Relaxed structures: Im-3m Fe(110) on R-3m TlBiTe2(0001)

13 cells of Fe(110) on 4 of TlBiTe2(0001), with [1-13] along [11-20]; the film is strained by −0.4% and −4.7% in the plane and +2.8% along its normal. The learned potential PET-MAD placed the film on the substrate, for up to three pairs of terminations. DFT then relaxed up to 6 Å on each side of the interface, with the rest of the substrate held and the rest of the film rigid, and the same atoms of each slab alone.

The interface (Bi12Fe78Te24Tl12), relaxed in r2SCAN+rVV10:
126
Lattice="-2.2658 3.9244 0 -13.5945 -7.8488 0 0 0 48" pbc="T T F"
Tl -11.335 -3.936 6.628
Tl -4.537 -0.011 6.628
Te -13.613 -5.24 8.493
Te -11.317 -1.305 8.503
Te -6.816 -1.315 8.493
Te -4.52 2.62 8.503
Bi -13.621 -2.633 10.194
Bi -6.824 1.291 10.194
Bi -9.078 -2.629 10.371
Bi -2.28 1.295 10.371
Te -11.329 -3.924 12.066
Te -6.797 -3.924 12.066
Te -4.532 0 12.066
Te 0 0 12.066
Tl -13.595 -5.232 14.198
Tl -9.063 -5.232 14.198
Tl -6.797 -1.308 14.198
Tl -2.266 -1.308 14.198
Te -11.329 -6.541 16.331
Te -9.063 -2.616 16.331
Te -4.531 -2.616 16.331
Te -2.266 1.308 16.331
Bi -11.329 -3.924 18.1
Bi -6.797 -3.924 18.1
Bi -4.532 0 18.1
Bi 0 0 18.1
Te -13.595 -5.232 19.869
Te -9.063 -5.232 19.869
Te -6.797 -1.308 19.869
Te -2.266 -1.308 19.869
Tl -11.329 -6.541 22.001
Tl -9.063 -2.616 22.001
Tl -4.531 -2.616 22.001
Tl -2.266 1.308 22.001
Te -4.608 0.241 24.042
Te -15.736 -4.002 24.126
Te -11.665 -4.396 24.449
Te -6.717 -3.163 24.737
Bi -11.2 -1.449 24.965
Bi -2.63 -0.418 26.079
Bi -14.386 -5.776 26.174
Bi -6.646 -0.513 26.248
Tl -11.529 -1.493 28.064
Tl -3.912 0.869 28.463
Te -2.455 3.755 28.64
Te -12.095 -4.68 28.698
Te -4.84 -2.265 28.679
Te -8.597 -1.79 28.668
Fe -8.104 -4.672 30.724
Fe -10.402 -3.155 30.745
Fe -12.669 -6.454 30.76
Fe -10.401 -5.559 30.787
Fe -8.091 0.11 30.774
Fe -14.889 -4.947 30.856
Fe -5.875 -1.385 30.896
Fe -3.599 -0.47 30.874
Fe -1.383 0.484 30.88
Fe -5.792 1.041 30.868
Fe -3.559 1.991 30.887
Fe -12.687 -4.003 31.006
Fe -8.077 -2.316 31.032
Fe -13.78 -5.708 32.925
Fe -11.501 -4.811 32.932
Fe -9.246 -3.912 32.878
Fe -13.806 -3.284 32.945
Fe -11.512 -2.399 32.887
Fe -4.704 -2.114 32.941
Fe -9.266 -1.498 32.93
Fe -2.447 -1.194 32.941
Fe -6.98 -0.604 32.942
Fe -4.71 0.307 32.944
Fe -2.45 1.227 32.945
Fe -2.454 3.649 32.934
Fe -6.951 -3.029 32.962
Fe -12.648 -6.468 35.004
Fe -10.372 -5.573 34.987
Fe -14.91 -4.963 35
Fe -8.12 -4.66 34.989
Fe -12.643 -4.057 34.996
Fe -10.379 -3.155 34.985
Fe -8.117 -2.25 34.999
Fe -5.846 -1.348 35.006
Fe -3.578 -0.44 35.005
Fe -8.109 0.158 35.012
Fe -1.314 0.471 35.003
Fe -5.845 1.067 35.006
Fe -3.582 1.979 35.004
Fe -13.777 -5.721 37.071
Fe -11.511 -4.815 37.071
Fe -9.245 -3.909 37.071
Fe -13.777 -3.306 37.071
Fe -6.98 -3.004 37.071
Fe -11.511 -2.4 37.071
Fe -4.714 -2.098 37.071
Fe -9.245 -1.494 37.071
Fe -2.448 -1.193 37.071
Fe -6.98 -0.589 37.071
Fe -4.714 0.317 37.071
Fe -2.448 1.222 37.071
Fe -2.448 3.637 37.071
Fe -12.644 -6.475 39.146
Fe -10.378 -5.57 39.146
Fe -14.91 -4.966 39.146
Fe -8.113 -4.664 39.146
Fe -12.644 -4.06 39.146
Fe -10.378 -3.155 39.146
Fe -8.113 -2.249 39.146
Fe -5.847 -1.344 39.146
Fe -3.581 -0.438 39.146
Fe -8.113 0.166 39.146
Fe -1.315 0.468 39.146
Fe -5.847 1.071 39.146
Fe -3.581 1.977 39.146
Fe -13.777 -5.721 41.221
Fe -11.511 -4.815 41.221
Fe -9.245 -3.909 41.221
Fe -13.777 -3.306 41.221
Fe -6.98 -3.004 41.221
Fe -11.511 -2.4 41.221
Fe -4.714 -2.098 41.221
Fe -9.245 -1.494 41.221
Fe -2.448 -1.193 41.221
Fe -6.98 -0.589 41.221
Fe -4.714 0.317 41.221
Fe -2.448 1.222 41.221
Fe -2.448 3.637 41.221

The strained slab of Im-3m Fe(110) alone (Fe78), relaxed in r2SCAN+rVV10:
78
Lattice="-2.2658 3.9244 0 -13.5945 -7.8488 0 0 0 24" pbc="T T F"
Fe -12.671 -6.477 6.84
Fe -10.405 -5.571 6.84
Fe -14.937 -4.968 6.84
Fe -8.139 -4.666 6.84
Fe -12.671 -4.062 6.84
Fe -10.405 -3.156 6.84
Fe -8.139 -2.251 6.84
Fe -5.874 -1.345 6.84
Fe -3.608 -0.44 6.84
Fe -8.139 0.164 6.84
Fe -1.342 0.466 6.84
Fe -5.874 1.07 6.84
Fe -3.608 1.975 6.84
Fe -13.804 -5.722 8.894
Fe -11.538 -4.817 8.894
Fe -9.272 -3.911 8.894
Fe -13.804 -3.307 8.894
Fe -7.007 -3.005 8.894
Fe -11.538 -2.402 8.894
Fe -4.741 -2.1 8.894
Fe -9.272 -1.496 8.894
Fe -2.475 -1.194 8.894
Fe -7.007 -0.59 8.894
Fe -4.741 0.315 8.894
Fe -2.475 1.221 8.894
Fe -2.475 3.636 8.894
Fe -12.671 -6.477 10.964
Fe -10.405 -5.571 10.964
Fe -14.937 -4.968 10.964
Fe -8.14 -4.666 10.964
Fe -12.671 -4.062 10.964
Fe -10.405 -3.156 10.964
Fe -8.14 -2.251 10.964
Fe -5.874 -1.345 10.964
Fe -3.608 -0.439 10.964
Fe -8.139 0.164 10.964
Fe -1.342 0.466 10.964
Fe -5.874 1.07 10.964
Fe -3.608 1.976 10.964
Fe -13.804 -5.722 13.038
Fe -11.538 -4.817 13.038
Fe -9.272 -3.911 13.038
Fe -13.804 -3.307 13.038
Fe -7.007 -3.005 13.038
Fe -11.538 -2.402 13.038
Fe -4.741 -2.1 13.038
Fe -9.272 -1.496 13.038
Fe -2.475 -1.194 13.038
Fe -7.007 -0.59 13.038
Fe -4.741 0.315 13.038
Fe -2.475 1.221 13.038
Fe -2.475 3.636 13.038
Fe -12.671 -6.477 15.113
Fe -10.405 -5.571 15.113
Fe -14.937 -4.968 15.113
Fe -8.14 -4.666 15.113
Fe -12.671 -4.062 15.113
Fe -10.405 -3.156 15.113
Fe -8.14 -2.251 15.113
Fe -5.874 -1.345 15.113
Fe -3.608 -0.439 15.113
Fe -8.139 0.164 15.113
Fe -1.342 0.466 15.113
Fe -5.874 1.07 15.113
Fe -3.608 1.976 15.113
Fe -13.804 -5.722 17.188
Fe -11.538 -4.817 17.188
Fe -9.272 -3.911 17.188
Fe -13.804 -3.307 17.188
Fe -7.007 -3.005 17.188
Fe -11.538 -2.402 17.188
Fe -4.741 -2.1 17.188
Fe -9.272 -1.496 17.188
Fe -2.475 -1.194 17.188
Fe -7.007 -0.59 17.188
Fe -4.741 0.315 17.188
Fe -2.475 1.221 17.188
Fe -2.475 3.636 17.188
